Relaxed structures: Cmc21 Ca3Ti2O7(100) on R-3m SmSI(0001)

3 cells of Ca3Ti2O7(100) on 5 of SmSI(0001), with [011] along [10-10]; the film is strained by +3.0% and −0.9% in the plane and −0.8% along its normal. The learned potential PET-MAD placed the film on the substrate, for up to three pairs of terminations. DFT then relaxed up to 6 Å on each side of the interface, with the rest of the substrate held and the rest of the film rigid, and the same atoms of each slab alone.

The interface (36 Ca, 20 I, 84 O, 20 S, 20 Sm and 24 Ti atoms), relaxed in r2SCAN+rVV10:
204
Lattice="0 7.8925 0 -11.3918 -3.9462 0 0 0 51.84" pbc="T T F"
I -9.114 0.001 6.717
I -4.557 0.001 6.717
I 0 0.001 6.717
I -6.835 3.947 6.717
I -2.279 3.947 6.717
Sm -6.836 -1.315 8.66
Sm -9.114 2.631 8.66
Sm -4.558 2.631 8.66
Sm -0.001 2.631 8.66
Sm -2.28 6.577 8.66
S -9.113 -2.63 9.378
S -6.834 1.316 9.378
S -2.277 1.316 9.378
S -4.556 5.262 9.378
S 0.001 5.262 9.378
S -6.835 -1.315 11.387
S -9.113 2.631 11.387
S -4.557 2.631 11.387
S 0 2.631 11.387
S -2.278 6.577 11.387
Sm -9.113 -2.631 12.149
Sm -6.835 1.315 12.149
Sm -2.278 1.315 12.149
Sm -4.557 5.262 12.149
Sm 0 5.262 12.149
I -9.113 0 14.151
I -4.557 0 14.151
I 0 0 14.151
I -6.835 3.946 14.151
I -2.278 3.946 14.151
I -6.835 -1.315 17.467
I -9.113 2.631 17.467
I -4.557 2.631 17.467
I 0 2.631 17.467
I -2.278 6.577 17.467
Sm -9.113 -2.631 19.47
Sm -6.835 1.315 19.47
Sm -2.278 1.315 19.47
Sm -4.557 5.262 19.47
Sm 0 5.262 19.47
S -9.113 0 20.231
S -4.557 0 20.231
S 0 0 20.231
S -6.835 3.946 20.231
S -2.278 3.946 20.231
S -9.111 -2.624 22.298
S -6.854 1.327 22.286
S -2.271 1.317 22.293
S -4.548 5.272 22.28
S 0 5.265 22.298
Sm -4.572 0.018 23.043
Sm -2.281 3.95 23.046
Sm -6.816 3.961 23.049
Sm -11.388 -3.937 23.06
Sm -9.119 0.005 23.059
I -6.828 -1.296 25.025
I -4.552 2.63 25
I -9.094 2.65 25.028
I -2.305 6.583 25
I -0.002 2.619 25.078
O -8.258 0.2 28.008
O -0.639 0.195 28.011
O -3.904 0.751 28.005
O -4.439 4.155 28.015
O -7.693 4.686 28.006
O -0.116 4.695 28.013
Ca -9.492 -1.762 28.203
Ca -2.061 2.053 28.244
Ca -5.708 2.199 28.223
Ca -1.901 6.14 28.241
Ca -5.854 -1.892 28.264
Ca -9.681 2.06 28.272
O -11.316 -1.59 29.597
O -5.968 0.037 29.578
O -7.529 2.356 29.609
O -9.761 3.983 29.589
O -2.17 3.968 29.592
O -3.731 6.307 29.616
Ti -7.857 0.274 29.849
Ti -4.033 0.265 29.835
Ti -7.827 4.206 29.837
Ti -0.233 4.199 29.838
Ti -0.256 0.279 29.856
Ti -4.053 4.219 29.862
O -8.191 -1.569 30.146
O -9.779 0.732 30.188
O -2.182 0.741 30.172
O -4.401 2.379 30.155
O -5.979 4.678 30.184
O -0.592 6.329 30.164
O -11.314 -3.355 31.782
Ca -9.9 -1.513 31.798
Ca -6.13 -1.496 31.801
O -4.307 0.039 31.778
O -7.515 0.58 31.78
Ca -9.928 2.45 31.802
Ca -6.111 2.427 31.802
Ca -2.331 2.447 31.801
O -8.104 3.981 31.779
O -0.509 3.975 31.779
O -3.715 4.532 31.783
Ca -2.311 6.38 31.802
O -8.149 -1.573 33.4
O -9.776 0.686 33.378
O -2.181 0.686 33.378
O -4.352 2.373 33.4
O -5.978 4.632 33.378
O -0.555 6.319 33.4
Ti -7.864 0.284 33.687
Ti -4.037 0.278 33.707
Ti -0.27 0.284 33.687
Ti -7.834 4.224 33.707
Ti -4.067 4.231 33.687
Ti -0.24 4.224 33.707
O -11.373 -1.582 33.929
O -7.575 2.364 33.929
O -3.778 6.311 33.929
O -5.973 0.077 33.961
O -9.771 4.023 33.961
O -2.176 4.023 33.961
Ca -5.87 -1.817 35.372
Ca -9.56 -1.748 35.392
Ca -9.667 2.129 35.372
Ca -2.072 2.129 35.372
Ca -5.763 2.199 35.392
Ca -1.966 6.145 35.392
O -8.223 0.186 35.578
O -0.629 0.186 35.578
O -3.888 0.708 35.587
O -4.426 4.132 35.578
O -7.685 4.654 35.587
O -0.091 4.654 35.587
O -10.122 -1.789 37.598
O -5.787 -1.265 37.589
O -6.324 2.158 37.598
O -9.585 2.681 37.589
O -1.99 2.681 37.589
O -2.527 6.104 37.598
Ca -7.66 0.228 37.784
Ca -3.971 0.156 37.803
Ca -0.066 0.228 37.784
Ca -7.768 4.102 37.803
Ca -0.173 4.102 37.803
Ca -3.863 4.175 37.784
O -7.871 -1.897 39.216
O -9.473 0.391 39.245
O -1.878 0.391 39.245
O -4.074 2.049 39.216
O -5.675 4.337 39.245
O -0.277 5.995 39.216
Ti -9.763 -1.686 39.491
Ti -5.938 -1.694 39.469
Ti -9.735 2.252 39.469
Ti -5.965 2.26 39.491
Ti -2.141 2.252 39.469
Ti -2.168 6.207 39.491
O -4.079 -1.289 39.798
O -6.25 0.4 39.777
O -7.876 2.658 39.798
O -0.281 2.658 39.798
O -10.048 4.346 39.777
O -2.453 4.346 39.777
O -6.206 -1.936 41.39
O -9.419 -1.388 41.388
Ca -7.998 0.453 41.375
Ca -4.218 0.471 41.373
Ca -0.403 0.453 41.375
O -10.003 2.01 41.39
O -2.409 2.01 41.39
O -5.621 2.558 41.388
Ca -8.015 4.417 41.373
Ca -4.2 4.399 41.375
Ca -0.421 4.417 41.373
O -1.824 6.504 41.388
O -4.085 -1.235 42.998
O -6.293 0.409 43.028
O -7.882 2.711 42.998
O -0.287 2.711 42.998
O -10.09 4.355 43.028
O -2.496 4.355 43.028
Ti -9.748 -1.693 43.322
Ti -5.929 -1.708 43.339
Ti -9.726 2.238 43.339
Ti -2.132 2.238 43.339
Ti -5.951 2.253 43.322
Ti -2.154 6.2 43.322
O -7.869 -1.928 43.588
O -9.438 0.391 43.569
O -1.843 0.391 43.569
O -4.072 2.019 43.588
O -5.64 4.337 43.569
O -0.275 5.965 43.588
Ca -3.973 0.084 44.918
Ca -7.77 4.031 44.918
Ca -0.175 4.031 44.918
Ca -11.391 -3.716 44.957
Ca -7.593 0.231 44.957
Ca -3.796 4.177 44.957
O -10.142 -1.767 45.161
O -5.808 -1.23 45.164
O -6.345 2.179 45.161
O -9.605 2.716 45.164
O -2.011 2.716 45.164
O -2.547 6.126 45.161

The strained slab of Cmc21 Ca3Ti2O7(100) alone (36 Ca, 84 O and 24 Ti atoms), relaxed in r2SCAN+rVV10:
144
Lattice="0 7.8925 0 -11.3918 -3.9462 0 0 0 30.24" pbc="T T F"
O -8.248 0.219 6.545
O -0.653 0.218 6.545
O -3.909 0.766 6.542
O -4.452 4.164 6.545
O -7.707 4.714 6.542
O -0.112 4.713 6.542
Ca -9.492 -1.727 6.744
Ca -5.695 2.217 6.744
Ca -1.897 6.165 6.744
Ca -5.871 -1.877 6.784
Ca -9.669 2.069 6.784
Ca -2.074 2.069 6.785
O -11.318 -1.569 8.136
O -5.97 0.042 8.12
O -7.521 2.377 8.136
O -9.767 3.988 8.121
O -2.173 3.988 8.121
O -3.723 6.323 8.136
Ti -7.855 0.294 8.387
Ti -4.034 0.276 8.368
Ti -0.261 0.294 8.387
Ti -7.832 4.223 8.368
Ti -4.058 4.24 8.387
Ti -0.237 4.223 8.368
O -8.203 -1.547 8.686
O -9.781 0.762 8.71
O -2.186 0.762 8.71
O -4.406 2.399 8.686
O -5.983 4.708 8.71
O -0.608 6.345 8.686
O -11.316 -3.344 10.314
Ca -9.908 -1.5 10.331
Ca -6.132 -1.479 10.332
O -4.308 0.051 10.311
O -7.519 0.603 10.314
Ca -6.111 2.447 10.331
Ca -9.93 2.467 10.333
Ca -2.335 2.467 10.333
O -8.106 3.998 10.311
O -0.511 3.998 10.311
O -3.722 4.548 10.314
Ca -2.313 6.392 10.331
O -8.152 -1.555 11.932
O -9.778 0.703 11.91
O -2.184 0.703 11.91
O -4.355 2.391 11.932
O -5.981 4.649 11.91
O -0.557 6.337 11.932
Ti -7.867 0.302 12.219
Ti -4.039 0.296 12.239
Ti -0.272 0.302 12.219
Ti -7.837 4.242 12.239
Ti -4.069 4.248 12.219
Ti -0.242 4.242 12.239
O -11.375 -1.564 12.46
O -5.976 0.095 12.492
O -7.578 2.382 12.46
O -9.773 4.041 12.492
O -2.179 4.041 12.492
O -3.781 6.328 12.46
Ca -5.872 -1.799 13.904
Ca -9.563 -1.73 13.923
Ca -9.669 2.147 13.904
Ca -2.075 2.147 13.904
Ca -5.766 2.216 13.923
Ca -1.968 6.162 13.923
O -8.226 0.203 14.109
O -0.631 0.203 14.109
O -3.89 0.725 14.119
O -4.429 4.149 14.109
O -7.688 4.672 14.119
O -0.093 4.672 14.119
O -10.124 -1.771 16.129
O -5.79 -1.247 16.121
O -6.327 2.175 16.129
O -9.587 2.699 16.121
O -1.992 2.699 16.121
O -2.53 6.122 16.129
Ca -7.663 0.246 16.316
Ca -3.973 0.174 16.335
Ca -0.068 0.246 16.316
Ca -7.77 4.12 16.335
Ca -0.176 4.12 16.335
Ca -3.865 4.192 16.316
O -7.874 -1.879 17.748
O -4.077 2.067 17.748
O -0.279 6.013 17.748
O -9.475 0.408 17.777
O -1.881 0.408 17.777
O -5.678 4.354 17.777
Ti -9.765 -1.668 18.023
Ti -5.941 -1.676 18.001
Ti -9.738 2.27 18.001
Ti -5.968 2.278 18.023
Ti -2.143 2.27 18.001
Ti -2.171 6.224 18.023
O -4.081 -1.271 18.33
O -6.253 0.418 18.309
O -7.878 2.675 18.33
O -0.284 2.675 18.33
O -10.05 4.364 18.309
O -2.456 4.364 18.309
O -6.208 -1.918 19.922
O -9.421 -1.371 19.92
Ca -8 0.471 19.907
Ca -4.22 0.489 19.905
Ca -0.406 0.471 19.907
O -10.006 2.028 19.922
O -2.411 2.028 19.922
O -5.624 2.575 19.92
Ca -8.018 4.435 19.905
Ca -4.203 4.417 19.907
Ca -0.423 4.435 19.905
O -1.827 6.522 19.92
O -4.087 -1.218 21.53
O -7.884 2.728 21.53
O -0.29 2.728 21.53
O -6.296 0.427 21.56
O -10.093 4.373 21.56
O -2.498 4.373 21.56
Ti -9.751 -1.675 21.854
Ti -5.932 -1.691 21.87
Ti -9.729 2.256 21.87
Ti -5.953 2.271 21.854
Ti -2.135 2.256 21.87
Ti -2.156 6.217 21.854
O -7.872 -1.91 22.119
O -9.44 0.408 22.101
O -1.846 0.408 22.101
O -4.074 2.036 22.119
O -5.643 4.354 22.101
O -0.277 5.983 22.119
Ca -3.975 0.102 23.45
Ca -7.596 0.248 23.489
Ca -0.001 0.248 23.489
Ca -7.772 4.048 23.45
Ca -0.178 4.048 23.45
Ca -3.798 4.194 23.489
O -10.144 -1.749 23.693
O -5.811 -1.212 23.696
O -6.347 2.197 23.693
O -9.608 2.734 23.696
O -2.013 2.734 23.696
O -2.55 6.143 23.693
